Relaxed surfaces of YZnNi4 (F-43m)

Miller indices refer to the conventional cell with roughly a = 6.9 Å. A slab's termination, or an adsorbate's site, needn't be the most stable one. Unless it was free, the lattice is the bulk crystal's, which may come from another functional.

A (111) slab (8 Ni, 2 Y and 2 Zn atoms), relaxed in r2SCAN with the first 6 atoms held:
12
Lattice="4.8424 0 0 -2.4212 4.1936 0 0 0 21.731" pbc="T T F"
Zn 2.421 1.398 6.719
Ni 0 2.796 6.914
Y 0 0 7.351
Ni 2.421 0.017 8.877
Ni 1.226 2.088 8.877
Ni 3.617 2.088 8.877
Zn 0 0 10.336
Ni 2.421 1.398 10.806
Y 0 2.796 11.393
Ni 1.2 0.693 12.711
Ni 3.643 0.693 12.711
Ni 2.421 2.808 12.711

A (111) slab (8 Ni, 2 Y and 2 Zn atoms), relaxed in r2SCAN with the first 6 atoms held:
12
Lattice="4.8424 0 0 -2.4212 4.1936 0 0 0 21.731" pbc="T T F"
Ni 1.198 0.692 6.516
Ni 3.645 0.692 6.516
Ni 2.421 2.81 6.516
Y 0 2.796 7.889
Ni 2.421 1.398 8.401
Zn 0 0 8.877
Ni 2.421 0.012 10.35
Ni 1.221 2.091 10.35
Ni 3.622 2.091 10.35
Y 0 0 11.879
Ni 0 2.796 12.316
Zn 2.421 1.398 12.506

A (111) slab with H added as an adsorbate (1 H, 24 Ni, 6 Y and 6 Zn atoms), relaxed in r2SCAN with the first 18 atoms held:
37
Lattice="0 8.3872 0 -7.2636 4.1936 0 0 0 21.731" pbc="T T F"
Zn -2.421 1.398 6.719
Zn -4.842 5.591 6.719
Zn 0 5.591 6.719
Ni -4.842 2.796 6.914
Ni 0 2.796 6.914
Ni -2.421 6.989 6.914
Y 0 0 7.351
Y -2.421 4.194 7.351
Y -4.842 8.387 7.351
Ni -3.617 2.088 8.877
Ni -1.226 2.088 8.877
Ni -4.842 4.211 8.877
Ni 0 4.211 8.877
Ni -6.038 6.282 8.877
Ni -3.647 6.282 8.877
Ni -1.196 6.282 8.877
Ni -2.421 8.405 8.877
Ni -6.068 10.475 8.877
Zn -2.423 4.193 10.338
Zn -4.843 8.387 10.332
Zn -0.002 8.386 10.338
Ni -4.843 5.596 10.811
Ni -7.26 9.782 10.811
Ni -2.428 9.781 10.811
Y -7.259 6.992 11.398
Y -2.429 6.992 11.399
Y -4.844 11.175 11.399
Ni -1.196 0.698 12.704
Ni -2.414 2.809 12.704
Ni -6.064 4.876 12.703
Ni -3.626 4.876 12.704
Ni -1.23 4.891 12.703
Ni -0.011 7.003 12.704
Ni -4.845 6.984 12.755
Ni -6.059 9.086 12.755
Ni -3.631 9.086 12.755
H -4.845 8.386 13.706

A (111) slab with H added as an adsorbate (1 H, 24 Ni, 6 Y and 6 Zn atoms), relaxed in r2SCAN with the first 18 atoms held:
37
Lattice="0 8.3872 0 -7.2636 4.1936 0 0 0 21.731" pbc="T T F"
Zn -2.421 1.398 6.719
Zn -4.842 5.591 6.719
Zn 0 5.591 6.719
Ni -4.842 2.796 6.914
Ni 0 2.796 6.914
Ni -2.421 6.989 6.914
Y 0 0 7.351
Y -2.421 4.194 7.351
Y -4.842 8.387 7.351
Ni -3.617 2.088 8.877
Ni -1.226 2.088 8.877
Ni -4.842 4.211 8.877
Ni 0 4.211 8.877
Ni -6.038 6.282 8.877
Ni -3.647 6.282 8.877
Ni -1.196 6.282 8.877
Ni -2.421 8.405 8.877
Ni -6.068 10.475 8.877
Zn -2.414 4.191 10.337
Zn -4.841 8.394 10.337
Zn -0.004 8.385 10.337
Ni -2.42 1.399 10.798
Ni -4.841 5.592 10.823
Ni -7.263 9.785 10.798
Y -4.841 2.801 11.394
Y -7.258 6.988 11.394
Y -2.423 6.988 11.394
Ni -2.414 2.809 12.7
Ni -1.215 4.884 12.701
Ni -0.003 7.002 12.699
Ni -6.038 9.086 12.7
Ni -3.642 9.086 12.701
Ni -1.201 9.077 12.699
Ni -6.082 4.876 12.757
Ni -3.598 4.875 12.756
Ni -4.84 7.027 12.756
H -4.839 5.594 13.613

A (111) slab with H added as an adsorbate (1 H, 24 Ni, 6 Y and 6 Zn atoms), relaxed in r2SCAN with the first 18 atoms held:
37
Lattice="0 8.3872 0 -7.2636 4.1936 0 0 0 21.731" pbc="T T F"
Ni -1.198 0.692 6.516
Ni -2.421 2.81 6.516
Ni -6.066 4.885 6.516
Ni -3.619 4.885 6.516
Ni -1.223 4.885 6.516
Ni -4.842 7.004 6.516
Ni 0 7.004 6.516
Ni -6.04 9.079 6.516
Ni -3.645 9.079 6.516
Y -4.842 2.796 7.889
Y 0 2.796 7.889
Y -2.421 6.989 7.889
Ni -2.421 1.398 8.401
Ni -4.842 5.591 8.401
Ni 0 5.591 8.401
Zn 0 0 8.877
Zn -2.421 4.194 8.877
Zn -4.842 8.387 8.877
Ni -6.046 6.286 10.301
Ni -1.199 6.294 10.347
Ni -2.42 8.399 10.349
Ni -6.062 10.477 10.349
Ni -3.629 10.472 10.347
Ni -1.228 2.095 10.352
Ni -4.842 4.211 10.362
Ni -0.008 4.21 10.352
Ni -3.647 6.281 10.362
Y -7.252 4.237 11.914
Y -2.395 4.178 11.881
Y -4.875 8.355 11.914
Ni -4.834 2.801 12.312
Ni -7.197 6.951 12.303
Ni -2.422 6.979 12.312
Zn 0 5.631 12.493
Zn -2.455 9.765 12.493
Zn -4.762 5.545 12.564
H -6.229 6.392 13.411

A (111) slab with N added as an adsorbate (1 N, 24 Ni, 6 Y and 6 Zn atoms), relaxed in r2SCAN with the first 18 atoms held:
37
Lattice="0 8.3872 0 -7.2636 4.1936 0 0 0 21.731" pbc="T T F"
Zn -2.421 1.398 6.719
Zn -4.842 5.591 6.719
Zn 0 5.591 6.719
Ni -4.842 2.796 6.914
Ni 0 2.796 6.914
Ni -2.421 6.989 6.914
Y 0 0 7.351
Y -2.421 4.194 7.351
Y -4.842 8.387 7.351
Ni -3.617 2.088 8.877
Ni -1.226 2.088 8.877
Ni -4.842 4.211 8.877
Ni 0 4.211 8.877
Ni -6.038 6.282 8.877
Ni -3.647 6.282 8.877
Ni -1.196 6.282 8.877
Ni -2.421 8.405 8.877
Ni -6.068 10.475 8.877
Zn 0 0 10.235
Zn -2.421 4.194 10.337
Zn -4.842 8.387 10.337
Ni -2.395 1.383 10.824
Ni -4.868 5.577 10.824
Ni 0 5.621 10.824
Y -4.854 2.803 11.395
Y 0 2.782 11.395
Y -2.409 6.996 11.395
Ni -2.434 2.829 12.698
Ni -3.597 4.887 12.698
Ni -1.233 4.865 12.698
Ni -4.829 7.022 12.698
Ni -6.031 9.059 12.698
Ni -3.667 9.081 12.698
Ni -1.296 0.748 12.907
Ni -5.968 4.942 12.907
Ni 0 6.891 12.907
N 0 0 13.765

A (111) slab with N added as an adsorbate (1 N, 24 Ni, 6 Y and 6 Zn atoms), relaxed in r2SCAN with the first 18 atoms held:
37
Lattice="0 8.3872 0 -7.2636 4.1936 0 0 0 21.731" pbc="T T F"
Zn -2.421 1.398 6.719
Zn -4.842 5.591 6.719
Zn 0 5.591 6.719
Ni -4.842 2.796 6.914
Ni 0 2.796 6.914
Ni -2.421 6.989 6.914
Y 0 0 7.351
Y -2.421 4.194 7.351
Y -4.842 8.387 7.351
Ni -3.617 2.088 8.877
Ni -1.226 2.088 8.877
Ni -4.842 4.211 8.877
Ni 0 4.211 8.877
Ni -6.038 6.282 8.877
Ni -3.647 6.282 8.877
Ni -1.196 6.282 8.877
Ni -2.421 8.405 8.877
Ni -6.068 10.475 8.877
Zn -7.249 4.185 10.338
Zn -2.421 4.211 10.338
Zn -4.857 8.379 10.338
Ni -2.421 1.398 10.811
Ni -4.842 5.591 10.804
Ni 0 5.591 10.804
Y -4.831 2.789 11.395
Y -0.011 2.789 11.395
Y -2.421 7.002 11.395
Ni -6.062 4.891 12.703
Ni -3.626 4.885 12.703
Ni -1.217 4.885 12.703
Ni -4.839 6.998 12.703
Ni -0.003 6.998 12.703
Ni -6.044 9.084 12.703
Ni -1.162 0.671 12.865
Ni -2.421 2.852 12.865
Ni -3.68 9.058 12.865
N -2.421 1.398 13.837
